Relaxed point defects in Y2Si2O7 (C2/m)

Each is one defect in a periodic cell, named by the atoms that it adds and removes. Nearby atoms may have rearranged, and its site needn't be the most stable one. Unless it was free, the lattice is the bulk crystal's, which may come from another functional.

One interstitial H atom (HO21Si6Y6, net moment 1 μB), relaxed in r2SCAN with the lattice free:
34
Lattice="-4.4171 -4.5184 4.6351 8.834 0.0015 -9.2689 -2.9134 -0.002 13.8833" pbc="T T T"
Si 6.76 -0.013 -6.53
O 6.439 -1.349 -5.646
Y 4.415 -1.742 -4.622
O 2.891 -0.01 -1.319
O 2.048 -3.185 -1.02
O 5.513 -1.304 -1.014
Y -0.003 -2.782 0.013
Y 3.449 -1.743 0.004
O 1.412 -1.367 1.038
O 0.551 -4.517 1.338
O 3.994 -0.003 1.331
Si 1.087 -0.028 1.913
O 2.957 -4.362 2.319
O -0.49 -0.054 2.338
Si 1.375 -4.479 2.735
Si 4.829 -0.032 2.722
O 1.922 -0.002 3.305
O 1.032 -3.149 3.618
O 4.503 -1.37 3.599
Y -0.987 -2.778 4.639
Y 2.465 -1.744 4.631
O -3.058 -3.219 5.638
O 0.402 -1.302 5.649
O 3.024 -0.012 5.956
H -1.401 -2.217 6.973
O 0.141 -3.223 8.269
Y -1.935 -2.779 9.27
O -3.952 -3.148 10.29
O -0.523 -1.352 10.282
Si -4.295 -4.478 11.173
Si -0.845 -0.017 11.166
O -2.428 -0.06 11.568
O -3.471 -4.518 12.569
O -4.97 -3.188 14.926
